Relaxed point defects in KCuO2 (Cmcm)

Each is one defect in a periodic cell, named by the atoms that it adds and removes. Nearby atoms may have rearranged, and its site needn't be the most stable one. Unless it was free, the lattice is the bulk crystal's, which may come from another functional.

One Cu vacancy (Cu11K12O24, charge -3), relaxed in r2SCAN:
47
Lattice="-6.6327 -5.794 5.3929 -6.6327 5.794 5.3929 -6.6327 -5.794 -5.3929" pbc="T T T"
O -6.63 -4.481 -2.509
K -11.081 -9.334 -1.391
Cu -11.053 -5.814 -1.346
K -8.814 -3.541 -1.313
K -4.45 -3.541 -1.312
O -11.065 -7.023 0.023
O -11.063 -4.555 -0.015
O -6.634 -4.571 -0.007
O -8.821 -1.222 0.022
O -4.444 -1.223 0.021
K -13.266 -8.272 1.346
Cu -11.068 -5.762 1.346
Cu -6.633 -5.787 1.345
K -6.633 -2.326 1.345
K -11.266 -2.006 1.346
Cu -8.839 0.035 1.346
Cu -4.425 0.034 1.346
O -15.468 -7.022 2.669
O -11.065 -7.023 2.669
O -15.466 -4.555 2.707
O -11.063 -4.555 2.707
O -6.631 -4.569 2.695
O -8.82 -1.222 2.671
O -4.446 -1.223 2.671
O -8.854 1.24 2.717
O -4.409 1.239 2.717
O -13.265 -1.372 2.847
Cu -15.477 -5.814 4.038
Cu -11.054 -5.815 4.038
K -8.816 -3.54 4.002
Cu -13.265 -0.051 4.017
Cu -8.844 -0.02 4.047
K -6.631 2.239 3.977
K -13.265 -3.557 4.11
O -6.632 -4.476 5.195
O -6.632 4.426 5.237
O -15.489 -4.554 5.368
O -11.041 -4.555 5.368
O -13.267 -1.266 5.431
O -8.834 -1.228 5.416
O -8.835 1.24 5.378
K -15.459 -2.248 6.739
K -11.072 -2.248 6.739
Cu -8.83 0.032 6.739
K -8.631 3.789 6.74
O -13.266 -1.265 8.046
Cu -13.265 -0.048 9.458

One Cu vacancy (Cu11K12O24, charge -1), relaxed in r2SCAN:
47
Lattice="-6.6327 -5.794 5.3929 -6.6327 5.794 5.3929 -6.6327 -5.794 -5.3929" pbc="T T T"
O -6.632 -4.615 -2.606
K -11.058 -9.333 -1.37
Cu -11.065 -5.816 -1.346
K -8.841 -3.537 -1.329
K -4.423 -3.538 -1.33
O -11.078 -7.015 0.022
O -11.073 -4.564 -0.019
O -6.634 -4.56 -0.025
O -8.825 -1.213 0.022
O -4.439 -1.213 0.021
K -13.266 -8.258 1.343
Cu -11.077 -5.762 1.346
Cu -6.633 -5.771 1.344
K -6.633 -2.302 1.347
K -11.196 -2.059 1.345
Cu -8.826 0.035 1.347
Cu -4.438 0.035 1.347
O -15.453 -7.015 2.671
O -11.078 -7.014 2.671
O -15.457 -4.564 2.711
O -11.072 -4.564 2.711
O -6.632 -4.562 2.715
O -8.826 -1.213 2.671
O -4.44 -1.214 2.671
O -8.829 1.228 2.72
O -4.435 1.228 2.72
O -13.267 -1.243 2.759
Cu -15.465 -5.815 4.039
Cu -11.065 -5.815 4.039
K -8.839 -3.539 4.023
Cu -8.833 -0.022 4.047
K -6.632 2.277 4.032
K -13.265 -3.518 4.054
Cu -13.265 -0.05 4.068
O -6.631 -4.612 5.29
O -6.632 4.549 5.321
O -15.463 -4.566 5.366
O -11.067 -4.566 5.366
O -13.267 -1.257 5.433
O -8.82 -1.221 5.415
O -8.825 1.23 5.374
K -15.475 -2.264 6.74
K -11.057 -2.263 6.74
Cu -8.821 0.032 6.739
K -8.701 3.734 6.735
O -13.267 -1.256 8.042
Cu -13.264 -0.051 9.408

One Cu vacancy (Cu11K12O24, charge -2, atomic moments summing to 0.8 μB), loosely relaxed in r2SCAN:
47
Lattice="-6.6327 -5.794 5.3929 -6.6327 5.794 5.3929 -6.6327 -5.794 -5.3929" pbc="T T T"
O -6.631 -4.503 -2.55
K -11.062 -9.326 -1.382
Cu -11.055 -5.815 -1.35
K -8.835 -3.532 -1.321
K -4.429 -3.532 -1.32
O -11.066 -7.016 0.019
O -11.064 -4.56 -0.023
O -6.633 -4.564 -0.033
O -8.825 -1.22 0.023
O -4.44 -1.22 0.022
K -13.266 -8.205 1.346
Cu -11.068 -5.76 1.346
Cu -6.633 -5.765 1.345
K -6.633 -2.319 1.345
K -11.246 -2.056 1.347
Cu -8.84 0.029 1.346
Cu -4.425 0.029 1.346
O -15.466 -7.015 2.673
O -11.066 -7.015 2.674
O -15.466 -4.56 2.714
O -11.062 -4.56 2.715
O -6.632 -4.563 2.723
O -8.825 -1.22 2.67
O -4.441 -1.221 2.67
O -8.852 1.23 2.713
O -4.411 1.23 2.712
O -13.266 -1.368 2.831
Cu -15.475 -5.815 4.042
Cu -11.055 -5.815 4.042
K -8.835 -3.532 4.011
Cu -13.265 -0.053 4.007
Cu -8.843 -0.02 4.043
K -6.632 2.234 3.977
K -13.265 -3.56 4.109
O -6.631 -4.502 5.238
O -6.632 4.427 5.253
O -15.486 -4.564 5.372
O -11.044 -4.564 5.372
O -13.266 -1.242 5.423
O -8.832 -1.221 5.412
O -8.835 1.234 5.371
K -15.465 -2.247 6.739
K -11.067 -2.247 6.739
Cu -8.83 0.034 6.739
K -8.651 3.737 6.738
O -13.266 -1.243 8.053
Cu -13.264 -0.053 9.468

One interstitial O atom (Cu12K12O25, charge -2), loosely relaxed in r2SCAN:
49
Lattice="-6.6327 -5.794 5.3929 -6.6327 5.794 5.3929 -6.6327 -5.794 -5.3929" pbc="T T T"
Cu -6.618 -5.773 -4.072
O -6.553 -4.57 -2.705
Cu -11.146 -5.823 -1.375
K -4.346 -3.491 -1.426
K -10.979 -9.283 -1.322
K -8.841 -3.735 -1.059
O -11.31 -4.558 -0.082
O -6.374 -4.558 -0.083
O -13.185 -10.361 -0.046
O -11.096 -7.005 -0.002
O -8.841 -1.26 -0.002
O -4.388 -1.235 -0.009
K -13.275 -8.063 1.323
Cu -10.956 -5.707 1.322
Cu -6.729 -5.706 1.322
O -8.843 -5.246 1.312
K -11.059 -2.332 1.323
K -6.624 -2.335 1.322
Cu -8.84 0.002 1.319
Cu -4.434 0.02 1.321
O -11.078 -7.004 2.644
O -8.841 -1.258 2.642
O -13.296 -1.236 2.649
O -4.391 -1.237 2.65
O -15.475 -7.062 2.656
O -15.474 -4.598 2.694
O -11.31 -4.554 2.728
O -6.369 -4.554 2.73
O -8.839 1.205 2.687
O -4.495 1.223 2.689
K -8.839 -3.729 3.703
Cu -15.473 -5.854 4.021
Cu -11.147 -5.822 4.016
Cu -8.839 -0.06 4.016
Cu -13.171 -0.027 4.016
K -6.703 2.306 3.964
K -13.336 -3.488 4.07
O -15.474 -4.587 5.347
O -11.132 -4.57 5.346
O -8.84 1.199 5.339
O -8.841 -1.271 5.378
O -13.217 -1.211 5.387
O -6.663 4.559 5.385
K -11.045 -2.268 6.715
K -15.47 -2.144 6.707
Cu -8.841 -0.009 6.713
K -8.843 3.49 6.715
O -13.237 -1.208 8.039
Cu -13.168 -0.026 9.412

One interstitial O atom (Cu12K12O25, charge -1, atomic moments summing to 0.9 μB), loosely relaxed in r2SCAN:
49
Lattice="-6.6327 -5.794 5.3929 -6.6327 5.794 5.3929 -6.6327 -5.794 -5.3929" pbc="T T T"
Cu -6.618 -5.771 -4.072
O -6.556 -4.575 -2.704
Cu -11.139 -5.825 -1.378
K -4.357 -3.487 -1.418
K -10.991 -9.283 -1.331
K -8.841 -3.704 -1.097
O -11.29 -4.568 -0.076
O -6.391 -4.568 -0.076
O -13.192 -10.37 -0.049
O -11.081 -7.005 -0.005
O -8.842 -1.247 0.001
O -4.39 -1.227 -0.006
K -13.275 -8.077 1.323
Cu -11.017 -5.728 1.32
Cu -6.663 -5.73 1.319
O -8.841 -5.212 1.316
K -11.064 -2.328 1.322
K -6.621 -2.328 1.321
Cu -8.841 0.006 1.323
Cu -4.434 0.021 1.322
O -11.076 -7.006 2.643
O -13.294 -1.229 2.645
O -8.842 -1.246 2.644
O -4.392 -1.231 2.646
O -15.475 -7.049 2.656
O -15.474 -4.603 2.695
O -11.287 -4.566 2.716
O -6.394 -4.567 2.715
O -8.84 1.199 2.691
O -4.492 1.218 2.689
K -8.842 -3.7 3.747
Cu -15.473 -5.85 4.021
Cu -11.138 -5.825 4.015
Cu -8.839 -0.057 4.018
Cu -13.176 -0.03 4.015
K -6.692 2.307 3.975
K -13.324 -3.489 4.06
O -15.474 -4.594 5.347
O -11.125 -4.578 5.344
O -8.84 1.191 5.343
O -8.84 -1.257 5.382
O -13.233 -1.212 5.386
O -6.661 4.567 5.387
K -11.04 -2.284 6.715
K -15.473 -2.159 6.713
Cu -8.841 -0.005 6.715
K -8.843 3.493 6.717
O -13.239 -1.212 8.036
Cu -13.178 -0.03 9.408

One interstitial K atom (Cu12K13O24, charge +1), loosely relaxed in r2SCAN:
49
Lattice="-6.6327 -5.794 5.3929 -6.6327 5.794 5.3929 -6.6327 -5.794 -5.3929" pbc="T T T"
Cu -6.701 -5.734 -4.052
O -6.616 -4.547 -2.683
K -8.841 -3.507 -1.667
Cu -11.041 -5.788 -1.351
Cu -6.642 -5.791 -1.352
K -4.388 -3.514 -1.374
K -11.021 -9.308 -1.331
O -11.05 -6.988 0.016
O -11.033 -4.536 -0.02
O -6.651 -4.538 -0.022
O -8.84 -1.331 0.006
O -4.316 -1.182 0.009
K -13.215 -8.037 1.341
Cu -11.083 -5.75 1.343
Cu -6.598 -5.751 1.341
K -8.84 -3.761 1.34
K -11.282 -2.146 1.34
K -6.4 -2.143 1.343
Cu -8.842 -0.08 1.344
Cu -4.349 0.061 1.343
O -15.467 -7.019 2.639
O -11.047 -6.988 2.67
O -15.473 -4.592 2.749
O -11.026 -4.536 2.705
O -6.651 -4.537 2.704
O -8.841 -1.329 2.684
O -13.363 -1.183 2.675
O -4.319 -1.182 2.677
O -8.845 1.132 2.693
O -4.433 1.25 2.712
Cu -15.472 -5.88 4.045
Cu -11.035 -5.789 4.037
Cu -6.645 -5.79 4.035
Cu -8.843 -0.086 4.04
K -6.664 2.278 4.018
K -13.291 -3.515 4.06
K -8.841 -3.504 4.35
O -8.845 1.201 5.335
O -15.477 -4.66 5.389
O -11.063 -4.545 5.367
O -6.618 -4.546 5.365
O -13.263 -1.196 5.408
O -8.84 -1.224 5.446
O -6.733 4.61 5.4
K -15.475 -2.332 6.737
K -11.095 -2.242 6.736
Cu -8.839 0.039 6.74
K -8.842 3.466 6.738
O -13.265 -1.196 8.061

One interstitial Cu atom (Cu13K12O24, charge +1), loosely relaxed in r2SCAN:
49
Lattice="-6.6327 -5.794 5.3929 -6.6327 5.794 5.3929 -6.6327 -5.794 -5.3929" pbc="T T T"
Cu -6.607 -5.746 -4.049
O -6.741 -4.573 -2.662
K -8.842 -3.335 -1.601
K -11.125 -9.344 -1.366
Cu -10.901 -5.848 -1.35
Cu -6.783 -5.848 -1.349
K -4.492 -3.549 -1.347
O -11.127 -7.071 -0.003
O -13.147 -1.203 0.027
O -8.842 -1.168 0.008
O -4.534 -1.203 0.025
O -10.449 -4.677 0.052
O -7.236 -4.677 0.054
K -13.297 -8.04 1.344
Cu -10.918 -5.887 1.34
Cu -6.766 -5.886 1.343
Cu -8.841 -4.521 1.339
K -11.012 -2.226 1.343
K -6.669 -2.224 1.34
Cu -4.441 0.049 1.342
Cu -8.841 0.076 1.346
O -15.475 -6.882 2.637
O -10.442 -4.677 2.628
O -7.234 -4.675 2.631
O -11.127 -7.069 2.686
O -15.472 -4.453 2.743
O -13.146 -1.204 2.659
O -8.841 -1.167 2.685
O -4.537 -1.204 2.657
O -4.308 1.221 2.729
O -8.839 1.276 2.71
Cu -10.897 -5.846 4.033
Cu -6.786 -5.846 4.036
Cu -15.473 -5.741 4.042
K -13.187 -3.551 4.029
Cu -8.839 0.056 4.044
K -6.556 2.245 4.048
K -8.839 -3.335 4.285
O -10.939 -4.572 5.348
O -6.741 -4.572 5.35
O -8.84 1.343 5.343
O -15.473 -4.519 5.374
O -13.191 -1.277 5.392
O -8.84 -1.087 5.446
K -15.475 -2.326 6.736
K -11.019 -2.247 6.734
Cu -8.84 0.174 6.739
K -8.841 3.598 6.738
O -13.189 -1.275 8.081

One interstitial Cu atom (Cu13K12O24, charge +2, atomic moments summing to 1 μB), loosely relaxed in r2SCAN:
49
Lattice="-6.6327 -5.794 5.3929 -6.6327 5.794 5.3929 -6.6327 -5.794 -5.3929" pbc="T T T"
Cu -6.653 -5.744 -4.05
O -6.8 -4.585 -2.652
K -8.842 -3.282 -1.594
K -4.479 -3.574 -1.363
K -11.112 -9.369 -1.348
Cu -6.841 -5.85 -1.343
Cu -10.842 -5.85 -1.344
O -11.099 -7.07 -0.005
O -13.165 -1.184 0.006
O -8.842 -1.17 0.01
O -4.516 -1.183 0.006
O -10.41 -4.674 0.074
O -7.275 -4.675 0.075
K -13.313 -8.039 1.342
Cu -10.926 -5.891 1.341
Cu -6.758 -5.891 1.342
Cu -8.841 -4.611 1.339
K -11.016 -2.182 1.343
K -6.666 -2.181 1.341
Cu -8.84 0.075 1.346
Cu -4.396 0.051 1.343
O -15.474 -6.872 2.63
O -10.406 -4.675 2.608
O -7.274 -4.674 2.609
O -11.1 -7.068 2.689
O -15.472 -4.448 2.748
O -13.165 -1.184 2.678
O -8.841 -1.169 2.682
O -4.517 -1.184 2.677
O -4.248 1.21 2.74
O -8.839 1.273 2.71
Cu -10.846 -5.847 4.028
Cu -6.837 -5.848 4.027
Cu -15.473 -5.742 4.042
K -13.202 -3.575 4.047
Cu -8.838 0.055 4.043
K -6.568 2.22 4.03
K -8.841 -3.282 4.279
O -10.883 -4.583 5.338
O -6.799 -4.584 5.337
O -8.84 1.349 5.337
O -15.474 -4.523 5.374
O -13.217 -1.276 5.389
O -8.84 -1.077 5.452
K -15.475 -2.364 6.736
K -11.002 -2.245 6.734
Cu -8.84 0.187 6.738
K -8.841 3.572 6.738
O -13.215 -1.276 8.082

O in place of one K atom (Cu12K11O25, charge -1), loosely relaxed in r2SCAN:
48
Lattice="-6.6327 -5.794 5.3929 -6.6327 5.794 5.3929 -6.6327 -5.794 -5.3929" pbc="T T T"
O -6.622 -4.682 -2.689
K -8.689 -3.425 -1.553
K -4.497 -3.465 -1.528
Cu -10.903 -5.79 -1.373
K -11.278 -9.177 -1.087
O -10.889 -4.53 -0.059
O -10.594 -6.929 -0.014
O -6.585 -4.631 -0.035
O -13.249 -1.33 0.021
O -8.858 -1.203 0.049
O -4.441 -1.236 -0.004
Cu -10.864 -5.735 1.318
K -10.998 -2.296 1.347
Cu -13.266 -0.082 1.347
Cu -4.468 0.015 1.325
K -6.622 -2.342 1.373
Cu -8.807 0.027 1.391
O -10.776 -6.97 2.651
O -6.629 -4.65 2.728
O -11.061 -4.562 2.705
O -13.231 -1.319 2.683
O -8.818 -1.227 2.717
O -4.393 -1.217 2.667
O -4.468 1.22 2.686
O -15.892 -6.912 2.759
O -15.71 -4.486 2.807
O -8.781 1.23 2.75
Cu -11.03 -5.82 4.019
K -13.329 -3.587 4.005
Cu -13.229 -0.106 4.041
Cu -15.659 -5.758 4.112
K -8.802 -3.61 4.072
Cu -8.843 -0.002 4.08
K -6.585 2.199 4.106
O -11.178 -4.588 5.348
O -6.696 -4.706 5.374
O -15.478 -4.545 5.443
O -13.154 -1.29 5.416
O -8.917 1.247 5.404
O -8.895 -1.215 5.494
O -7.642 -1.844 5.62
K -11.081 -2.369 6.725
Cu -13.194 -0.036 6.736
K -8.894 3.517 6.749
K -15.331 -2.305 6.777
Cu -9.011 0.104 6.831
O -13.183 -1.303 8.049
Cu -13.252 -0.13 9.435

O in place of one Cu atom (Cu11K12O25, charge +1), loosely relaxed in r2SCAN:
48
Lattice="-6.6327 -5.794 5.3929 -6.6327 5.794 5.3929 -6.6327 -5.794 -5.3929" pbc="T T T"
O -6.983 -5.503 -4.059
O -6.643 -4.709 -2.891
K -11.009 -9.273 -1.396
Cu -11.029 -5.82 -1.356
K -8.895 -3.475 -1.302
K -4.377 -3.482 -1.314
O -6.636 -4.515 -0.127
O -11.063 -7.008 0.017
O -11.051 -4.572 -0.03
O -8.882 -1.203 0.021
O -4.396 -1.208 0.019
O -13.273 -10.505 0.166
K -13.263 -7.986 1.342
Cu -11.057 -5.757 1.342
Cu -6.631 -5.645 1.34
K -11.244 -2.155 1.342
K -6.637 -2.235 1.341
Cu -8.899 0.042 1.34
Cu -4.365 0.037 1.339
O -15.465 -7.007 2.667
O -11.068 -7.008 2.667
O -15.478 -4.569 2.712
O -11.057 -4.569 2.711
O -8.881 -1.204 2.66
O -4.387 -1.208 2.66
O -8.906 1.227 2.711
O -4.346 1.222 2.709
O -6.632 -4.514 2.805
O -13.281 -1.439 2.919
K -6.624 2.145 3.893
Cu -15.496 -5.815 4.037
Cu -11.037 -5.816 4.037
K -8.894 -3.479 3.986
Cu -13.283 -0.073 3.995
Cu -8.863 -0.022 4.038
K -13.265 -3.641 4.182
O -6.638 4.353 5.149
O -15.542 -4.565 5.364
O -10.991 -4.568 5.365
O -8.829 -1.213 5.41
O -8.844 1.224 5.364
O -13.255 -1.128 5.457
K -15.488 -2.254 6.735
K -11.035 -2.259 6.733
Cu -8.84 0.037 6.735
K -8.682 3.622 6.733
O -13.253 -1.136 8.001
Cu -13.273 -0.079 9.46

O in place of one Cu atom (Cu11K12O25, charge -1), loosely relaxed in r2SCAN:
48
Lattice="-6.6327 -5.794 5.3929 -6.6327 5.794 5.3929 -6.6327 -5.794 -5.3929" pbc="T T T"
O -6.595 -5.534 -4.049
O -6.615 -4.653 -2.837
K -11.047 -9.299 -1.393
Cu -11.041 -5.815 -1.356
K -8.854 -3.511 -1.323
K -4.418 -3.503 -1.322
O -6.635 -4.465 -0.114
O -11.089 -7.006 0.017
O -11.048 -4.563 -0.031
O -8.873 -1.224 0.015
O -4.433 -1.212 0.015
O -13.229 -10.451 0.12
K -13.271 -8.058 1.335
Cu -11.074 -5.751 1.341
Cu -6.642 -5.623 1.344
K -6.645 -2.268 1.344
K -11.359 -2.048 1.337
Cu -8.916 0.019 1.338
Cu -4.39 0.029 1.338
O -15.457 -7.02 2.664
O -11.098 -7.006 2.665
O -15.487 -4.574 2.709
O -11.053 -4.561 2.71
O -8.879 -1.226 2.66
O -4.424 -1.214 2.663
O -8.937 1.213 2.704
O -4.345 1.224 2.704
O -6.63 -4.467 2.802
O -13.287 -1.487 3.01
K -6.644 2.135 3.86
Cu -15.505 -5.826 4.035
Cu -11.044 -5.811 4.037
K -8.858 -3.514 3.999
Cu -13.272 -0.062 4.023
Cu -8.882 -0.036 4.035
K -13.278 -3.645 4.213
O -6.669 4.297 5.062
O -15.563 -4.578 5.367
O -10.985 -4.566 5.369
O -8.829 -1.227 5.409
O -8.861 1.217 5.361
O -13.28 -1.136 5.48
K -15.476 -2.232 6.738
K -11.079 -2.229 6.736
Cu -8.839 0.029 6.733
K -8.581 3.743 6.737
O -13.28 -1.141 7.988
Cu -13.27 -0.07 9.445

K in place of one O atom (Cu12K13O23, charge +1), relaxed in r2SCAN:
48
Lattice="-6.6327 -5.794 5.3929 -6.6327 5.794 5.3929 -6.6327 -5.794 -5.3929" pbc="T T T"
Cu -6.634 -5.779 -4.096
O -6.632 -4.468 -2.773
K -10.909 -9.367 -1.568
Cu -11.155 -5.9 -1.476
K -6.634 -2.084 -1.462
Cu -6.632 -5.695 -1.376
K -9.092 -3.699 -1.429
O -11.111 -7.108 -0.115
O -11.224 -4.67 -0.134
O -8.867 -1.293 -0.104
O -4.401 -1.294 -0.104
O -6.632 -4.42 -0.034
O -13.266 -1.221 0.037
K -13.266 -8.336 0.817
Cu -11.162 -5.869 1.224
Cu -8.847 -0.032 1.219
Cu -4.419 -0.033 1.219
K -11.129 -2.324 1.278
Cu -6.634 -5.64 1.368
K -6.633 -2.29 1.576
O -8.895 -1.278 2.542
O -4.372 -1.279 2.542
O -15.42 -7.112 2.559
O -11.114 -7.113 2.559
O -15.388 -4.661 2.584
O -11.142 -4.662 2.584
O -4.531 1.15 2.59
O -8.734 1.15 2.59
O -13.266 -1.187 2.74
O -6.634 -4.508 2.85
K -8.991 -3.572 3.827
Cu -15.495 -5.887 3.917
Cu -11.037 -5.889 3.917
Cu -8.743 -0.105 3.917
K -6.633 2.331 3.922
K -13.264 -3.475 4.031
K -10.805 2.095 3.965
O -15.486 -4.633 5.239
O -11.046 -4.635 5.239
O -8.787 -1.314 5.278
O -8.672 1.124 5.259
O -13.265 -1.064 5.405
K -15.444 -2.274 6.629
K -11.087 -2.274 6.627
Cu -8.737 -0.074 6.617
K -8.771 3.47 6.668
O -13.267 -1.181 7.983
Cu -13.266 -0.065 9.5

K in place of one Cu atom (Cu11K13O24, charge -2), loosely relaxed in r2SCAN:
48
Lattice="-6.6327 -5.794 5.3929 -6.6327 5.794 5.3929 -6.6327 -5.794 -5.3929" pbc="T T T"
K -8.225 -5.344 -4.052
O -6.569 -4.42 -2.441
K -10.989 -9.327 -1.369
Cu -11.02 -5.811 -1.338
K -4.365 -3.537 -1.333
K -8.745 -3.538 -1.14
O -11.001 -7.001 0.032
O -6.424 -4.593 0.028
O -11.016 -4.545 -0.015
O -8.87 -1.242 0.049
O -4.465 -1.22 0.015
K -13.131 -8.219 1.348
Cu -11.013 -5.743 1.347
K -6.602 -2.341 1.346
Cu -8.837 0.015 1.347
Cu -4.459 0.026 1.347
K -11.511 -1.737 1.356
O -8.874 -1.243 2.646
O -15.388 -7.097 2.696
O -10.996 -7.002 2.662
O -15.354 -4.658 2.712
O -6.414 -4.592 2.664
O -11.009 -4.546 2.71
O -4.476 -1.219 2.68
O -8.792 1.2 2.723
O -4.32 1.227 2.718
O -13.647 -1.3 2.852
K -8.735 -3.538 3.832
Cu -11.007 -5.812 4.033
Cu -8.792 -0.078 4.035
K -6.578 2.272 4.001
Cu -15.42 -5.872 4.052
K -13.208 -3.525 4.09
Cu -13.256 -0.039 4.06
O -6.558 -4.415 5.133
O -6.995 4.497 5.239
O -15.422 -4.594 5.365
O -10.942 -4.569 5.369
O -13.163 -1.292 5.426
O -8.758 -1.304 5.391
O -8.727 1.137 5.374
K -10.996 -2.28 6.74
K -15.359 -2.246 6.741
Cu -8.734 -0.068 6.74
Cu -13.099 -0.031 6.74
K -8.855 3.36 6.738
O -13.157 -1.291 8.056
Cu -13.241 -0.036 9.421

K in place of one Cu atom (Cu11K13O24, charge -1, atomic moments summing to 0.9 μB), loosely relaxed in r2SCAN:
48
Lattice="-6.6327 -5.794 5.3929 -6.6327 5.794 5.3929 -6.6327 -5.794 -5.3929" pbc="T T T"
K -8.239 -5.33 -4.048
O -6.554 -4.408 -2.446
K -10.976 -9.323 -1.366
Cu -11.019 -5.814 -1.344
K -4.345 -3.53 -1.333
K -8.76 -3.519 -1.145
O -10.996 -6.996 0.028
O -11.016 -4.552 -0.023
O -6.451 -4.6 0.016
O -8.869 -1.236 0.047
O -4.456 -1.221 0.02
K -13.134 -8.167 1.347
Cu -11.01 -5.742 1.347
K -6.615 -2.337 1.347
K -11.412 -1.878 1.349
Cu -8.833 0.02 1.347
Cu -4.463 0.019 1.347
O -8.872 -1.236 2.647
O -15.403 -7.092 2.69
O -10.994 -6.996 2.667
O -15.362 -4.658 2.708
O -11.013 -4.552 2.718
O -6.449 -4.6 2.679
O -4.461 -1.22 2.674
O -8.784 1.199 2.728
O -4.323 1.217 2.71
O -13.578 -1.296 2.82
K -8.757 -3.519 3.839
Cu -15.422 -5.87 4.049
Cu -11.013 -5.814 4.039
Cu -8.792 -0.077 4.038
Cu -13.243 -0.029 4.033
K -6.582 2.259 4.003
K -13.214 -3.535 4.086
O -6.553 -4.407 5.139
O -6.94 4.498 5.269
O -15.416 -4.594 5.359
O -10.951 -4.578 5.378
O -13.188 -1.273 5.41
O -8.771 -1.299 5.396
O -8.732 1.136 5.377
K -15.383 -2.266 6.741
K -11.01 -2.273 6.739
Cu -8.743 -0.065 6.739
Cu -13.134 -0.024 6.741
K -8.86 3.344 6.739
O -13.186 -1.274 8.071
Cu -13.24 -0.029 9.448

Cu in place of one O atom (Cu13K12O23, charge -1), relaxed in r2SCAN:
48
Lattice="-6.6327 -5.794 5.3929 -6.6327 5.794 5.3929 -6.6327 -5.794 -5.3929" pbc="T T T"
Cu -6.635 -5.703 -4.05
O -6.634 -4.473 -2.69
K -10.745 -9.256 -1.51
Cu -11.075 -5.867 -1.358
Cu -6.636 -5.753 -1.35
K -8.868 -3.56 -1.315
K -4.401 -3.562 -1.315
O -11.115 -7.09 0.01
O -11.089 -4.618 -0.033
O -6.636 -4.504 0.022
O -8.852 -1.247 0.023
O -4.415 -1.248 0.022
O -13.267 -1.292 0.127
Cu -11.068 -5.816 1.338
K -11.122 -2.278 1.325
Cu -8.844 0.014 1.34
Cu -4.422 0.012 1.34
Cu -6.635 -5.719 1.44
K -6.634 -2.293 1.41
K -13.268 -7.892 1.683
O -8.883 -1.248 2.645
O -4.386 -1.249 2.645
O -15.553 -7.056 2.689
O -10.982 -7.058 2.689
O -15.359 -4.606 2.701
O -11.172 -4.608 2.701
O -8.844 1.202 2.72
O -4.422 1.201 2.72
O -13.268 -1.232 2.752
O -6.635 -4.462 3.018
K -9.158 -3.46 3.883
Cu -11.089 -5.851 4.041
Cu -15.442 -5.85 4.042
Cu -8.825 -0.072 4.035
K -6.634 2.242 4.043
K -13.266 -3.47 4.084
Cu -6.635 -4.1 4.992
O -15.417 -4.585 5.36
O -11.116 -4.587 5.359
O -8.787 -1.295 5.403
O -13.267 -1.139 5.414
O -8.811 1.177 5.36
K -15.45 -2.285 6.721
K -11.084 -2.285 6.719
Cu -8.833 -0.021 6.731
K -8.779 3.517 6.717
O -13.267 -1.394 7.964
Cu -13.266 -0.279 9.432

Cu in place of one K atom (Cu13K11O24, charge +2), loosely relaxed in r2SCAN:
48
Lattice="-6.6327 -5.794 5.3929 -6.6327 5.794 5.3929 -6.6327 -5.794 -5.3929" pbc="T T T"
Cu -6.65 -5.585 -4.109
O -6.623 -4.287 -2.762
Cu -11.112 -5.868 -1.368
Cu -6.62 -5.595 -1.402
K -11.042 -9.35 -1.334
K -9.004 -3.582 -1.176
K -4.237 -3.573 -1.176
O -11.173 -7.075 -0.013
O -11.203 -4.669 0.007
O -6.617 -4.412 -0.035
O -4.493 -1.254 0.012
O -8.793 -1.244 -0.026
O -13.293 -1.103 0.029
Cu -11.436 -5.884 1.319
Cu -6.62 -5.661 1.301
Cu -8.856 0.016 1.285
Cu -4.415 0.004 1.325
K -11.148 -2.294 1.366
K -6.643 -2.209 1.456
Cu -13.252 -8.213 2.488
O -14.809 -7.161 2.632
O -15 -4.698 2.641
O -8.948 -1.224 2.61
O -4.342 -1.238 2.648
O -13.265 -0.993 2.639
O -11.703 -7.152 2.661
O -11.432 -4.692 2.68
O -6.634 -4.521 2.689
O -8.831 1.201 2.672
O -4.419 1.194 2.704
Cu -15.123 -5.9 3.991
Cu -11.38 -5.903 4.026
Cu -6.656 -5.772 3.989
K -8.895 -3.552 4.009
Cu -8.773 -0.07 3.992
K -6.628 2.337 3.974
K -13.241 -3.323 4.078
O -15.399 -4.627 5.26
O -11.114 -4.638 5.302
O -6.666 -4.485 5.272
O -8.75 -1.279 5.346
O -13.249 -1.034 5.311
O -8.671 1.123 5.372
K -15.523 -2.252 6.666
K -10.981 -2.255 6.692
Cu -8.436 -0.098 6.678
K -8.77 3.488 6.787
O -13.264 -1.16 7.984

Cu in place of one K atom (Cu13K11O24, charge +1, atomic moments summing to 1 μB), loosely relaxed in r2SCAN:
48
Lattice="-6.6327 -5.794 5.3929 -6.6327 5.794 5.3929 -6.6327 -5.794 -5.3929" pbc="T T T"
Cu -6.647 -5.587 -4.112
O -6.625 -4.281 -2.764
Cu -11.1 -5.866 -1.364
Cu -6.623 -5.6 -1.406
K -11.045 -9.345 -1.331
K -8.998 -3.576 -1.189
K -4.248 -3.57 -1.192
O -11.155 -7.079 -0.01
O -11.187 -4.658 0.003
O -6.62 -4.418 -0.038
O -4.479 -1.257 0.014
O -8.806 -1.248 -0.017
O -13.286 -1.114 0.026
Cu -11.411 -5.88 1.319
Cu -6.623 -5.673 1.295
Cu -8.866 0.015 1.294
Cu -4.413 0.006 1.325
K -11.145 -2.298 1.366
K -6.643 -2.21 1.449
Cu -13.248 -8.188 2.467
O -14.835 -7.161 2.636
O -8.948 -1.229 2.617
O -4.342 -1.24 2.648
O -13.267 -0.998 2.636
O -11.67 -7.155 2.661
O -15.052 -4.688 2.653
O -11.399 -4.682 2.683
O -6.632 -4.527 2.683
O -8.842 1.208 2.677
O -4.413 1.2 2.705
Cu -15.154 -5.896 3.999
Cu -11.341 -5.898 4.024
Cu -6.648 -5.778 3.987
K -8.88 -3.548 4.024
Cu -8.787 -0.067 4
K -6.628 2.326 3.98
K -13.246 -3.341 4.066
O -15.413 -4.62 5.273
O -11.103 -4.627 5.306
O -6.657 -4.487 5.268
O -13.254 -1.049 5.306
O -8.759 -1.282 5.353
O -8.688 1.135 5.372
K -15.526 -2.258 6.671
K -10.982 -2.26 6.691
Cu -8.459 -0.092 6.683
K -8.772 3.489 6.779
O -13.264 -1.173 7.979
